Relaxed structures from a DFT study of the fcc Cu(111) / 7 atomic planes of bcc Mo(110) / fcc Cu(111) junction

They can include metastable forms and reference structures, such as a clean host or a free molecule. Learned potentials proposed many of the starting structures, and made any amorphous part.

The stack (Cu100Mo56), relaxed in r2SCAN under constraints:
156
Lattice="4.4048 0 0 0 12.6289 0 0 0 48" pbc="T T F"
Cu 1.509 0 6.5
Cu 3.712 1.263 6.5
Cu 1.509 2.526 6.5
Cu 3.712 3.789 6.5
Cu 1.509 5.052 6.5
Cu 3.712 6.314 6.5
Cu 1.509 7.577 6.5
Cu 3.712 8.84 6.5
Cu 1.509 10.103 6.5
Cu 3.712 11.366 6.5
Cu 2.969 0 8.561
Cu 0.767 1.263 8.561
Cu 2.969 2.526 8.561
Cu 0.767 3.789 8.561
Cu 2.969 5.052 8.561
Cu 0.767 6.314 8.561
Cu 2.969 7.577 8.561
Cu 0.767 8.84 8.561
Cu 2.969 10.103 8.561
Cu 0.767 11.366 8.561
Cu 2.231 1.256 10.61
Cu 0.043 2.522 10.62
Cu 2.256 3.788 10.626
Cu 0.055 5.052 10.626
Cu 2.248 6.317 10.622
Cu 0.031 7.584 10.612
Cu 2.222 8.849 10.607
Cu 0.017 10.109 10.61
Cu 2.219 11.363 10.612
Cu 0.019 12.621 10.608
Cu 3.697 1.244 12.661
Cu 1.548 2.518 12.676
Cu 3.785 3.789 12.694
Cu 1.585 5.054 12.696
Cu 3.761 6.323 12.68
Cu 1.507 7.598 12.663
Cu 3.661 8.863 12.663
Cu 1.432 10.116 12.685
Cu 3.632 11.362 12.689
Cu 1.451 12.612 12.668
Cu 0.774 1.276 14.71
Cu 3.135 2.526 14.739
Cu 3.02 7.57 14.71
Cu 0.667 8.822 14.734
Cu 2.835 0.022 14.751
Cu 1.045 3.784 14.797
Cu 3.262 5.057 14.806
Cu 0.969 6.32 14.756
Cu 2.772 10.089 14.79
Cu 0.556 11.377 14.799
Mo 4.151 0.428 17.01
Mo 1.908 2.008 17.008
Mo 4.081 3.59 17.029
Mo 1.874 5.169 17.033
Mo 4.099 6.749 17.014
Mo 1.937 8.327 17.006
Mo 4.17 9.904 17.024
Mo 1.973 11.479 17.028
Mo 1.937 0.431 19.227
Mo 4.122 2.008 19.226
Mo 1.905 3.586 19.231
Mo 4.105 5.167 19.232
Mo 1.913 6.747 19.228
Mo 4.133 8.323 19.226
Mo 1.946 9.901 19.23
Mo 4.151 11.481 19.231
Mo 4.135 0.43 21.467
Mo 1.927 2.008 21.467
Mo 4.123 3.587 21.468
Mo 1.919 5.166 21.469
Mo 4.125 6.745 21.468
Mo 1.929 8.323 21.468
Mo 4.137 9.902 21.469
Mo 1.937 11.481 21.468
Mo 1.933 0.429 23.708
Mo 4.135 2.007 23.708
Mo 1.93 3.587 23.708
Mo 4.131 5.166 23.708
Mo 1.927 6.744 23.709
Mo 4.13 8.322 23.709
Mo 1.929 9.901 23.709
Mo 4.134 11.48 23.708
Mo 4.137 0.429 25.949
Mo 1.939 2.007 25.947
Mo 4.142 3.587 25.947
Mo 1.935 5.166 25.948
Mo 4.13 6.744 25.95
Mo 1.923 8.322 25.949
Mo 4.125 9.901 25.949
Mo 1.928 11.479 25.949
Mo 1.939 0.428 28.19
Mo 4.156 2.006 28.184
Mo 1.955 3.587 28.183
Mo 4.146 5.167 28.188
Mo 1.926 6.744 28.191
Mo 4.114 8.321 28.188
Mo 1.91 9.901 28.187
Mo 4.124 11.48 28.191
Mo 4.151 0.428 30.407
Mo 1.978 2.008 30.385
Mo 4.183 3.586 30.381
Mo 1.958 5.166 30.401
Mo 4.12 6.747 30.411
Mo 1.887 8.326 30.394
Mo 4.086 9.902 30.391
Mo 1.908 11.479 30.408
Cu 0.589 2.198 32.614
Cu 2.776 3.475 32.605
Cu 3.265 8.508 32.631
Cu 1.074 9.792 32.623
Cu 2.902 0.937 32.674
Cu 0.663 4.742 32.656
Cu 3.016 5.993 32.705
Cu 0.965 7.244 32.685
Cu 3.198 11.063 32.671
Cu 0.855 12.316 32.708
Cu 0.07 0.932 34.739
Cu 2.237 2.203 34.718
Cu 0.03 3.469 34.714
Cu 2.259 4.738 34.732
Cu 0.184 8.529 34.737
Cu 2.39 9.775 34.732
Cu 0.108 6.013 34.753
Cu 2.359 7.277 34.757
Cu 0.167 11.025 34.753
Cu 2.326 12.287 34.757
Cu 1.564 0.939 36.796
Cu 3.754 2.204 36.789
Cu 1.55 3.468 36.788
Cu 3.762 4.733 36.793
Cu 1.574 5.999 36.804
Cu 3.787 7.264 36.811
Cu 1.589 8.524 36.808
Cu 3.792 9.779 36.808
Cu 1.587 11.037 36.811
Cu 3.78 12.301 36.808
Cu 3.031 0.939 38.856
Cu 0.829 2.202 38.856
Cu 3.031 3.465 38.856
Cu 0.829 4.728 38.856
Cu 3.031 5.991 38.856
Cu 0.829 7.254 38.856
Cu 3.031 8.517 38.856
Cu 0.829 9.779 38.856
Cu 3.031 11.042 38.856
Cu 0.829 12.305 38.856
Cu 0.086 0.939 40.917
Cu 2.289 2.202 40.917
Cu 0.086 3.465 40.917
Cu 2.289 4.728 40.917
Cu 0.086 5.991 40.917
Cu 2.289 7.254 40.917
Cu 0.086 8.517 40.917
Cu 2.289 9.779 40.917
Cu 0.086 11.042 40.917
Cu 2.289 12.305 40.917

The stack (Cu100Mo56), relaxed in r2SCAN under constraints:
156
Lattice="4.4048 0 0 0 12.6289 0 0 0 48" pbc="T T F"
Cu 1.509 0 6.5
Cu 3.712 1.263 6.5
Cu 1.509 2.526 6.5
Cu 3.712 3.789 6.5
Cu 1.509 5.052 6.5
Cu 3.712 6.314 6.5
Cu 1.509 7.577 6.5
Cu 3.712 8.84 6.5
Cu 1.509 10.103 6.5
Cu 3.712 11.366 6.5
Cu 2.969 0 8.561
Cu 0.767 1.263 8.561
Cu 2.969 2.526 8.561
Cu 0.767 3.789 8.561
Cu 2.969 5.052 8.561
Cu 0.767 6.314 8.561
Cu 2.969 7.577 8.561
Cu 0.767 8.84 8.561
Cu 2.969 10.103 8.561
Cu 0.767 11.366 8.561
Cu 0.003 0.003 10.616
Cu 2.199 1.261 10.62
Cu 4.403 2.518 10.619
Cu 2.209 3.778 10.614
Cu 0.021 5.043 10.611
Cu 2.241 6.311 10.611
Cu 0.049 7.575 10.613
Cu 2.249 8.836 10.612
Cu 0.033 10.103 10.61
Cu 2.218 11.37 10.611
Cu 3.601 1.257 12.695
Cu 1.403 2.526 12.692
Cu 3.639 3.8 12.676
Cu 1.489 5.073 12.663
Cu 3.735 6.332 12.673
Cu 1.554 7.579 12.694
Cu 3.751 8.823 12.687
Cu 1.519 10.074 12.666
Cu 3.672 11.339 12.666
Cu 1.421 12.615 12.681
Cu 2.06 3.786 14.742
Cu 0.019 5.037 14.717
Cu 0.114 10.116 14.739
Cu 2.162 11.367 14.717
Cu 1.926 1.253 14.812
Cu 4.147 2.528 14.8
Cu 2.361 6.29 14.76
Cu 0.233 7.564 14.807
Cu 2.418 8.85 14.795
Cu 4.215 12.618 14.764
Mo 3.326 1.15 17.036
Mo 1.119 2.729 17.031
Mo 3.291 4.31 17.011
Mo 1.049 5.891 17.015
Mo 3.227 7.469 17.032
Mo 1.029 9.045 17.027
Mo 3.262 10.621 17.009
Mo 1.1 12.2 17.018
Mo 1.096 1.15 19.235
Mo 3.297 2.731 19.234
Mo 1.08 4.31 19.229
Mo 3.264 5.886 19.23
Mo 1.049 7.465 19.234
Mo 3.254 9.045 19.233
Mo 1.066 10.623 19.229
Mo 3.286 12.2 19.231
Mo 3.283 1.151 21.471
Mo 1.08 2.73 21.471
Mo 3.277 4.309 21.47
Mo 1.066 5.886 21.469
Mo 3.263 7.465 21.47
Mo 1.061 9.045 21.471
Mo 3.269 10.623 21.47
Mo 1.075 12.201 21.47
Mo 1.074 1.151 23.71
Mo 3.278 2.73 23.711
Mo 1.073 4.309 23.71
Mo 3.27 5.887 23.71
Mo 1.063 7.465 23.709
Mo 3.264 9.044 23.709
Mo 1.064 10.623 23.709
Mo 3.272 12.201 23.709
Mo 3.275 1.151 25.95
Mo 3.277 4.309 25.95
Mo 1.068 5.887 25.95
Mo 3.263 7.466 25.948
Mo 1.056 9.044 25.947
Mo 3.261 10.624 25.948
Mo 1.065 12.202 25.949
Mo 1.077 2.731 25.95
Mo 1.076 1.151 28.191
Mo 3.29 2.73 28.187
Mo 1.085 4.31 28.188
Mo 3.272 5.887 28.191
Mo 1.052 7.465 28.188
Mo 3.243 9.044 28.183
Mo 1.044 10.625 28.184
Mo 3.261 12.204 28.19
Mo 3.29 1.154 30.407
Mo 1.111 2.73 30.39
Mo 3.309 4.307 30.395
Mo 1.075 5.885 30.411
Mo 3.238 7.467 30.401
Mo 1.014 9.047 30.381
Mo 3.221 10.626 30.386
Mo 1.048 12.204 30.408
Cu 4.114 2.836 32.621
Cu 1.926 4.12 32.632
Cu 2.415 9.155 32.607
Cu 0.196 10.431 32.618
Cu 4.33 0.311 32.708
Cu 1.988 1.564 32.668
Cu 4.228 5.386 32.686
Cu 2.179 6.638 32.705
Cu 0.126 7.889 32.656
Cu 2.286 11.69 32.678
Cu 2.793 2.855 34.733
Cu 0.595 4.101 34.739
Cu 2.925 7.894 34.734
Cu 0.749 9.163 34.718
Cu 2.946 10.429 34.723
Cu 0.708 11.701 34.742
Cu 2.856 0.345 34.759
Cu 0.612 1.606 34.752
Cu 2.825 5.353 34.758
Cu 0.672 6.619 34.754
Cu 1.4 0.333 36.812
Cu 3.594 1.596 36.814
Cu 1.389 2.854 36.81
Cu 3.591 4.109 36.812
Cu 1.393 5.369 36.813
Cu 3.606 6.634 36.806
Cu 1.418 7.901 36.796
Cu 3.63 9.165 36.792
Cu 1.425 10.429 36.793
Cu 3.616 11.695 36.801
Cu 4.348 0.33 38.861
Cu 2.146 1.593 38.861
Cu 4.348 2.856 38.861
Cu 2.146 4.118 38.861
Cu 4.348 5.381 38.861
Cu 2.146 6.644 38.861
Cu 4.348 7.907 38.861
Cu 2.146 9.17 38.861
Cu 4.348 10.433 38.861
Cu 2.146 11.696 38.861
Cu 2.888 0.33 40.922
Cu 0.686 1.593 40.922
Cu 2.888 2.856 40.922
Cu 0.686 4.118 40.922
Cu 2.888 5.381 40.922
Cu 0.686 6.644 40.922
Cu 2.888 7.907 40.922
Cu 0.686 9.17 40.922
Cu 2.888 10.433 40.922
Cu 0.686 11.696 40.922

The stack (Cu100Mo56), relaxed in r2SCAN under constraints:
156
Lattice="4.4048 0 0 0 12.6289 0 0 0 48" pbc="T T F"
Cu 1.509 0 6.5
Cu 3.712 1.263 6.5
Cu 1.509 2.526 6.5
Cu 3.712 3.789 6.5
Cu 1.509 5.052 6.5
Cu 3.712 6.314 6.5
Cu 1.509 7.577 6.5
Cu 3.712 8.84 6.5
Cu 1.509 10.103 6.5
Cu 3.712 11.366 6.5
Cu 2.969 0 8.561
Cu 0.767 1.263 8.561
Cu 2.969 2.526 8.561
Cu 0.767 3.789 8.561
Cu 2.969 5.052 8.561
Cu 0.767 6.314 8.561
Cu 2.969 7.577 8.561
Cu 0.767 8.84 8.561
Cu 2.969 10.103 8.561
Cu 0.767 11.366 8.561
Cu 4.403 0.001 10.622
Cu 2.203 1.258 10.62
Cu 0.011 2.519 10.615
Cu 2.23 3.785 10.613
Cu 0.043 5.052 10.613
Cu 2.253 6.315 10.614
Cu 0.044 7.577 10.613
Cu 2.231 8.845 10.611
Cu 0.013 10.111 10.613
Cu 2.204 11.373 10.618
Cu 1.399 0.004 12.701
Cu 3.615 1.273 12.692
Cu 1.454 2.548 12.674
Cu 3.708 3.819 12.667
Cu 1.543 5.074 12.681
Cu 3.76 6.319 12.697
Cu 1.545 7.565 12.683
Cu 3.711 8.819 12.665
Cu 1.456 10.088 12.673
Cu 3.615 11.363 12.691
Cu 4.314 2.535 14.733
Cu 2.272 3.785 14.728
Cu 2.278 8.862 14.728
Cu 4.32 10.113 14.729
Cu 4.126 0.008 14.821
Cu 1.976 1.28 14.789
Cu 0.195 5.044 14.782
Cu 2.446 6.323 14.814
Cu 0.198 7.605 14.782
Cu 1.98 11.365 14.788
Mo 1.133 0.008 17.043
Mo 3.323 1.585 17.03
Mo 1.085 3.167 17.014
Mo 3.25 4.746 17.026
Mo 1.031 6.324 17.038
Mo 3.248 7.901 17.026
Mo 1.082 9.48 17.012
Mo 3.321 11.058 17.029
Mo 3.308 0.009 19.241
Mo 1.099 1.589 19.238
Mo 3.285 3.166 19.235
Mo 1.065 4.744 19.237
Mo 3.26 6.323 19.239
Mo 1.064 7.903 19.236
Mo 3.284 9.48 19.233
Mo 1.098 11.057 19.237
Mo 1.09 0.009 21.477
Mo 3.29 1.588 21.477
Mo 1.08 3.166 21.476
Mo 3.275 4.744 21.476
Mo 1.069 6.323 21.475
Mo 3.274 7.902 21.475
Mo 1.079 9.481 21.475
Mo 3.288 11.058 21.476
Mo 3.286 0.008 23.715
Mo 1.083 1.588 23.716
Mo 3.281 3.166 23.716
Mo 1.073 4.744 23.716
Mo 3.272 6.323 23.715
Mo 1.07 7.902 23.715
Mo 3.277 9.48 23.715
Mo 1.08 11.059 23.716
Mo 1.084 0.008 25.955
Mo 3.287 1.587 25.955
Mo 1.079 3.166 25.957
Mo 3.274 4.744 25.956
Mo 1.065 6.322 25.954
Mo 3.267 7.901 25.955
Mo 1.07 9.48 25.956
Mo 3.28 11.058 25.956
Mo 3.294 0.006 28.193
Mo 1.095 1.586 28.192
Mo 3.286 3.165 28.196
Mo 1.066 4.742 28.198
Mo 3.254 6.32 28.192
Mo 1.049 7.901 28.19
Mo 3.262 9.481 28.195
Mo 1.077 11.057 28.197
Mo 1.112 0.005 30.401
Mo 3.322 1.581 30.394
Mo 1.097 3.158 30.411
Mo 3.26 4.739 30.417
Mo 1.026 6.319 30.398
Mo 3.223 7.9 30.391
Mo 1.041 9.479 30.408
Mo 3.282 11.058 30.417
Cu 4.133 0.22 32.634
Cu 1.906 1.505 32.618
Cu 2.397 6.542 32.63
Cu 0.221 7.816 32.615
Cu 4.176 2.781 32.664
Cu 2.112 4.036 32.709
Cu 0.073 5.286 32.689
Cu 2.343 9.082 32.661
Cu 4.397 10.333 32.709
Cu 2.038 11.585 32.691
Cu 2.795 0.25 34.741
Cu 0.586 1.494 34.733
Cu 0.736 6.544 34.737
Cu 2.945 7.813 34.732
Cu 0.721 9.084 34.746
Cu 2.808 2.741 34.753
Cu 0.648 3.997 34.765
Cu 2.902 5.269 34.753
Cu 2.877 10.361 34.76
Cu 0.625 11.628 34.761
Cu 4.297 0.236 36.815
Cu 2.091 1.498 36.815
Cu 4.303 2.761 36.816
Cu 2.117 4.028 36.817
Cu 4.335 5.294 36.814
Cu 2.141 6.554 36.809
Cu 4.345 7.811 36.808
Cu 2.138 9.07 36.812
Cu 4.328 10.332 36.816
Cu 2.109 11.599 36.817
Cu 1.373 0.233 38.867
Cu 3.575 1.496 38.867
Cu 1.373 2.759 38.867
Cu 3.575 4.021 38.867
Cu 1.373 5.284 38.867
Cu 3.575 6.547 38.867
Cu 1.373 7.81 38.867
Cu 3.575 9.073 38.867
Cu 1.373 10.336 38.867
Cu 3.575 11.599 38.867
Cu 2.833 0.233 40.928
Cu 0.63 1.496 40.928
Cu 2.833 2.759 40.928
Cu 0.63 4.021 40.928
Cu 2.833 5.284 40.928
Cu 0.63 6.547 40.928
Cu 2.833 7.81 40.928
Cu 0.63 9.073 40.928
Cu 2.833 10.336 40.928
Cu 0.63 11.599 40.928

The stack (Cu98Mo56), relaxed in r2SCAN under constraints:
154
Lattice="4.4048 0 0 0 12.6289 0 0 0 48" pbc="T T F"
Cu 1.509 0 6.5
Cu 3.712 1.263 6.5
Cu 1.509 2.526 6.5
Cu 3.712 3.789 6.5
Cu 1.509 5.052 6.5
Cu 3.712 6.314 6.5
Cu 1.509 7.577 6.5
Cu 3.712 8.84 6.5
Cu 1.509 10.103 6.5
Cu 3.712 11.366 6.5
Cu 2.969 0 8.561
Cu 0.767 1.263 8.561
Cu 2.969 2.526 8.561
Cu 0.767 3.789 8.561
Cu 2.969 5.052 8.561
Cu 0.767 6.314 8.561
Cu 2.969 7.577 8.561
Cu 0.767 8.84 8.561
Cu 2.969 10.103 8.561
Cu 0.767 11.366 8.561
Cu 0.045 0.008 10.607
Cu 2.216 1.281 10.601
Cu 4.4 2.543 10.615
Cu 2.19 3.794 10.633
Cu 4.396 5.043 10.624
Cu 2.207 6.3 10.604
Cu 0.032 7.569 10.603
Cu 2.266 8.842 10.615
Cu 0.079 10.106 10.628
Cu 2.275 11.367 10.622
Cu 1.566 0.001 12.649
Cu 3.665 1.256 12.637
Cu 1.528 7.592 12.634
Cu 1.382 2.51 12.691
Cu 3.548 3.788 12.729
Cu 1.362 5.077 12.711
Cu 3.631 6.336 12.653
Cu 3.822 8.841 12.687
Cu 1.667 10.105 12.732
Cu 3.847 11.38 12.711
Cu 0.383 0.573 14.714
Cu 2.738 2.213 14.717
Cu 0.583 3.749 14.727
Cu 2.767 5.265 14.722
Cu 0.462 6.85 14.712
Cu 2.5 8.504 14.719
Cu 0.242 10.06 14.731
Cu 2.466 11.595 14.725
Mo 2.619 0.582 16.787
Mo 0.422 2.155 16.8
Mo 2.624 3.735 16.821
Mo 0.422 5.313 16.812
Mo 2.622 6.891 16.789
Mo 0.413 8.463 16.793
Mo 2.616 10.048 16.812
Mo 0.413 11.632 16.804
Mo 0.418 0.579 19.002
Mo 2.624 2.156 19.007
Mo 0.424 3.736 19.015
Mo 2.625 5.316 19.012
Mo 0.419 6.894 19.003
Mo 2.617 8.472 19.003
Mo 0.413 10.05 19.009
Mo 2.616 11.63 19.006
Mo 2.622 0.58 21.248
Mo 2.621 6.895 21.249
Mo 0.417 8.474 21.249
Mo 0.417 11.63 21.249
Mo 0.421 2.158 21.25
Mo 2.625 3.737 21.253
Mo 0.421 5.317 21.252
Mo 2.619 10.052 21.25
Mo 0.422 0.58 23.493
Mo 2.627 2.159 23.493
Mo 0.425 3.738 23.493
Mo 2.625 5.317 23.493
Mo 0.419 6.896 23.493
Mo 2.619 8.474 23.493
Mo 0.416 10.053 23.492
Mo 2.621 11.631 23.492
Mo 2.627 0.581 25.734
Mo 0.43 2.16 25.733
Mo 2.634 3.739 25.733
Mo 0.426 5.318 25.734
Mo 2.621 6.896 25.735
Mo 0.413 8.474 25.734
Mo 2.614 10.053 25.734
Mo 0.417 11.631 25.734
Mo 0.43 0.58 27.974
Mo 2.647 2.159 27.969
Mo 0.446 3.74 27.969
Mo 2.637 5.32 27.974
Mo 0.416 6.896 27.976
Mo 2.605 8.474 27.972
Mo 0.401 10.054 27.971
Mo 2.615 11.632 27.975
Mo 2.644 0.579 30.191
Mo 0.47 2.159 30.17
Mo 2.676 3.738 30.167
Mo 0.45 5.319 30.187
Mo 2.612 6.899 30.194
Mo 0.38 8.478 30.177
Mo 2.579 10.054 30.175
Mo 0.402 11.63 30.192
Cu 3.496 2.343 32.402
Cu 1.282 3.618 32.395
Cu 3.577 4.883 32.447
Cu 1.772 8.652 32.413
Cu 3.983 9.937 32.407
Cu 1.403 1.083 32.46
Cu 1.526 6.133 32.492
Cu 3.88 7.385 32.467
Cu 1.701 11.209 32.457
Cu 3.761 12.462 32.494
Cu 2.987 1.077 34.527
Cu 0.751 2.348 34.508
Cu 2.95 3.614 34.505
Cu 0.774 4.883 34.522
Cu 3.028 6.157 34.54
Cu 0.873 7.422 34.542
Cu 3.103 8.673 34.521
Cu 0.903 9.92 34.517
Cu 3.084 11.17 34.538
Cu 0.838 12.432 34.543
Cu 0.083 1.084 36.585
Cu 2.274 2.35 36.578
Cu 0.07 3.614 36.578
Cu 2.282 4.879 36.582
Cu 0.094 6.146 36.593
Cu 2.307 7.41 36.599
Cu 0.108 8.67 36.596
Cu 2.311 9.925 36.595
Cu 0.106 11.183 36.599
Cu 2.3 12.447 36.596
Cu 1.556 1.086 38.646
Cu 3.759 2.349 38.646
Cu 1.556 3.612 38.646
Cu 3.759 4.875 38.646
Cu 1.556 6.138 38.646
Cu 3.759 7.401 38.646
Cu 1.556 8.664 38.646
Cu 3.759 9.927 38.646
Cu 1.556 11.19 38.646
Cu 3.759 12.453 38.646
Cu 3.016 1.086 40.707
Cu 0.814 2.349 40.707
Cu 3.016 3.612 40.707
Cu 0.814 4.875 40.707
Cu 3.016 6.138 40.707
Cu 0.814 7.401 40.707
Cu 3.016 8.664 40.707
Cu 0.814 9.927 40.707
Cu 3.016 11.19 40.707
Cu 0.814 12.453 40.707

The stack (Cu99Mo56), relaxed in r2SCAN under constraints:
155
Lattice="4.4048 0 0 0 12.6289 0 0 0 48" pbc="T T F"
Cu 1.509 0 6.5
Cu 3.712 1.263 6.5
Cu 1.509 2.526 6.5
Cu 3.712 3.789 6.5
Cu 1.509 5.052 6.5
Cu 3.712 6.314 6.5
Cu 1.509 7.577 6.5
Cu 3.712 8.84 6.5
Cu 1.509 10.103 6.5
Cu 3.712 11.366 6.5
Cu 2.969 0 8.561
Cu 0.767 1.263 8.561
Cu 2.969 2.526 8.561
Cu 0.767 3.789 8.561
Cu 2.969 5.052 8.561
Cu 0.767 6.314 8.561
Cu 2.969 7.577 8.561
Cu 0.767 8.84 8.561
Cu 2.969 10.103 8.561
Cu 0.767 11.366 8.561
Cu 2.218 1.253 10.609
Cu 0.009 2.527 10.605
Cu 2.212 3.802 10.607
Cu 0.019 5.07 10.616
Cu 2.233 6.328 10.627
Cu 0.031 7.581 10.618
Cu 2.222 8.845 10.61
Cu 0.025 10.108 10.611
Cu 2.23 11.36 10.623
Cu 0.023 12.615 10.619
Cu 3.7 1.225 12.649
Cu 1.494 2.524 12.632
Cu 3.68 3.828 12.645
Cu 3.667 8.848 12.646
Cu 1.47 5.105 12.686
Cu 3.679 6.376 12.732
Cu 1.478 7.62 12.713
Cu 1.449 10.079 12.695
Cu 3.661 11.318 12.722
Cu 1.482 12.583 12.688
Cu 1.105 1.272 14.721
Cu 3.567 2.528 14.688
Cu 1.64 3.787 14.729
Cu 4.079 5.079 14.784
Cu 2.048 6.416 14.799
Cu 0.012 7.877 14.778
Cu 2.827 9.816 14.766
Cu 0.761 11.264 14.785
Cu 3.102 12.603 14.771
Mo 2.492 1.734 16.95
Mo 0.286 6.461 16.941
Mo 2.482 8.063 16.856
Mo 0.305 9.618 16.859
Mo 2.498 11.214 16.939
Mo 0.296 0.159 16.959
Mo 0.284 3.303 16.951
Mo 2.486 4.881 16.963
Mo 2.485 6.475 19.129
Mo 0.287 8.052 19.098
Mo 2.499 9.623 19.099
Mo 0.299 11.2 19.13
Mo 2.5 0.155 19.155
Mo 0.291 1.732 19.16
Mo 2.489 3.313 19.16
Mo 0.282 4.891 19.155
Mo 0.293 0.152 21.385
Mo 2.492 1.733 21.39
Mo 0.288 3.315 21.39
Mo 2.489 4.896 21.384
Mo 0.288 6.475 21.372
Mo 2.493 8.051 21.359
Mo 0.293 9.625 21.36
Mo 2.496 11.202 21.373
Mo 2.494 0.154 23.621
Mo 0.288 1.734 23.627
Mo 2.488 3.315 23.627
Mo 0.286 4.895 23.621
Mo 2.491 6.474 23.615
Mo 0.292 8.051 23.61
Mo 2.497 9.627 23.611
Mo 0.294 11.204 23.615
Mo 0.292 0.156 25.861
Mo 2.487 1.735 25.864
Mo 0.28 3.314 25.863
Mo 2.484 4.894 25.86
Mo 0.288 6.473 25.857
Mo 2.498 8.051 25.855
Mo 0.3 9.628 25.855
Mo 2.501 11.206 25.858
Mo 2.496 0.156 28.103
Mo 0.275 1.734 28.101
Mo 2.468 3.314 28.096
Mo 0.27 4.895 28.097
Mo 2.488 6.474 28.1
Mo 0.304 8.05 28.097
Mo 2.516 9.628 28.094
Mo 0.309 11.207 28.098
Mo 0.297 0.154 30.323
Mo 2.46 1.735 30.31
Mo 0.239 3.316 30.292
Mo 2.449 4.894 30.3
Mo 0.28 6.473 30.32
Mo 2.523 8.051 30.313
Mo 0.341 9.627 30.297
Mo 2.535 11.204 30.307
Cu 1.649 3.374 32.515
Cu 3.817 4.65 32.535
Cu 3.34 9.687 32.528
Cu 1.165 10.969 32.547
Cu 1.431 0.852 32.614
Cu 3.778 2.105 32.558
Cu 1.492 5.907 32.597
Cu 3.536 7.156 32.616
Cu 1.202 8.412 32.57
Cu 3.477 12.231 32.604
Cu 2.164 2.11 34.641
Cu 4.387 3.378 34.626
Cu 2.175 4.644 34.634
Cu 2.025 9.697 34.64
Cu 4.317 0.836 34.662
Cu 4.337 5.917 34.654
Cu 2.081 7.19 34.669
Cu 4.244 8.448 34.659
Cu 4.235 10.943 34.651
Cu 2.064 12.197 34.669
Cu 2.843 0.847 36.714
Cu 0.655 2.113 36.704
Cu 2.865 3.378 36.7
Cu 0.658 4.641 36.702
Cu 2.848 5.907 36.71
Cu 0.632 7.174 36.721
Cu 2.827 8.437 36.722
Cu 0.623 9.694 36.718
Cu 2.826 10.949 36.72
Cu 0.628 12.21 36.722
Cu 1.382 0.854 38.768
Cu 3.584 2.116 38.768
Cu 1.382 3.379 38.768
Cu 3.584 4.642 38.768
Cu 1.382 5.905 38.768
Cu 3.584 7.168 38.768
Cu 1.382 8.431 38.768
Cu 3.584 9.694 38.768
Cu 1.382 10.957 38.768
Cu 3.584 12.22 38.768
Cu 4.327 0.854 40.829
Cu 2.124 2.116 40.829
Cu 4.327 3.379 40.829
Cu 2.124 4.642 40.829
Cu 4.327 5.905 40.829
Cu 2.124 7.168 40.829
Cu 4.327 8.431 40.829
Cu 2.124 9.694 40.829
Cu 4.327 10.957 40.829
Cu 2.124 12.22 40.829

One of the parted halves (Cu50Mo56), relaxed in r2SCAN with the first 20 atoms held:
106
Lattice="4.4048 0 0 0 12.6289 0 0 0 48" pbc="T T F"
Cu 1.509 0 6.5
Cu 3.712 1.263 6.5
Cu 1.509 2.526 6.5
Cu 3.712 3.789 6.5
Cu 1.509 5.052 6.5
Cu 3.712 6.314 6.5
Cu 1.509 7.577 6.5
Cu 3.712 8.84 6.5
Cu 1.509 10.103 6.5
Cu 3.712 11.366 6.5
Cu 2.969 0 8.561
Cu 0.767 1.263 8.561
Cu 2.969 2.526 8.561
Cu 0.767 3.789 8.561
Cu 2.969 5.052 8.561
Cu 0.767 6.314 8.561
Cu 2.969 7.577 8.561
Cu 0.767 8.84 8.561
Cu 2.969 10.103 8.561
Cu 0.767 11.366 8.561
Cu 2.212 1.256 10.606
Cu 0.021 2.521 10.613
Cu 2.238 3.788 10.624
Cu 0.045 5.053 10.628
Cu 2.245 6.316 10.628
Cu 0.031 7.582 10.621
Cu 2.219 8.848 10.609
Cu 0.007 10.112 10.605
Cu 2.208 11.371 10.608
Cu 0.006 12.625 10.608
Cu 3.639 1.247 12.659
Cu 1.486 2.512 12.663
Cu 3.741 3.787 12.684
Cu 1.564 5.056 12.702
Cu 3.763 6.321 12.698
Cu 1.525 7.593 12.677
Cu 3.672 8.867 12.659
Cu 1.426 10.129 12.663
Cu 3.607 11.378 12.684
Cu 1.408 12.624 12.68
Cu 0.629 1.285 14.731
Cu 2.985 2.536 14.71
Cu 3.1 7.591 14.741
Cu 0.74 8.84 14.707
Cu 2.801 10.093 14.745
Cu 2.733 0.02 14.786
Cu 0.934 3.786 14.759
Cu 3.226 5.053 14.81
Cu 1.008 6.33 14.801
Cu 0.519 11.365 14.794
Mo 4.116 0.205 17.021
Mo 1.882 1.785 17.004
Mo 4.044 3.365 17.013
Mo 1.819 4.945 17.033
Mo 4.025 6.523 17.03
Mo 1.852 8.102 17.008
Mo 4.095 9.68 17.007
Mo 1.917 11.257 17.024
Mo 1.889 0.209 19.224
Mo 4.076 1.787 19.221
Mo 1.856 3.364 19.224
Mo 4.047 4.943 19.229
Mo 1.846 6.525 19.228
Mo 4.063 8.103 19.223
Mo 1.878 9.68 19.222
Mo 4.093 11.259 19.226
Mo 4.078 0.21 21.462
Mo 1.87 1.788 21.461
Mo 4.065 3.366 21.462
Mo 1.858 4.945 21.464
Mo 4.061 6.524 21.464
Mo 1.864 8.103 21.462
Mo 4.074 9.682 21.462
Mo 1.876 11.26 21.462
Mo 1.87 0.21 23.701
Mo 4.07 1.789 23.701
Mo 1.865 3.367 23.702
Mo 4.066 4.946 23.702
Mo 1.863 6.525 23.702
Mo 4.068 8.104 23.701
Mo 1.868 9.682 23.701
Mo 4.073 11.26 23.701
Mo 4.071 0.211 25.944
Mo 1.867 1.789 25.944
Mo 4.068 3.368 25.945
Mo 1.865 4.946 25.944
Mo 4.067 6.525 25.944
Mo 1.866 8.104 25.944
Mo 4.07 9.682 25.944
Mo 1.868 11.261 25.943
Mo 1.867 0.211 28.195
Mo 4.069 1.79 28.195
Mo 1.866 3.368 28.195
Mo 4.068 4.947 28.195
Mo 1.865 6.525 28.195
Mo 4.068 8.104 28.195
Mo 1.867 9.683 28.195
Mo 4.07 11.262 28.194
Mo 4.07 0.211 30.335
Mo 1.867 1.79 30.334
Mo 4.068 3.369 30.335
Mo 1.865 4.947 30.336
Mo 4.067 6.526 30.335
Mo 1.866 8.105 30.334
Mo 4.069 9.683 30.334
Mo 1.868 11.262 30.335
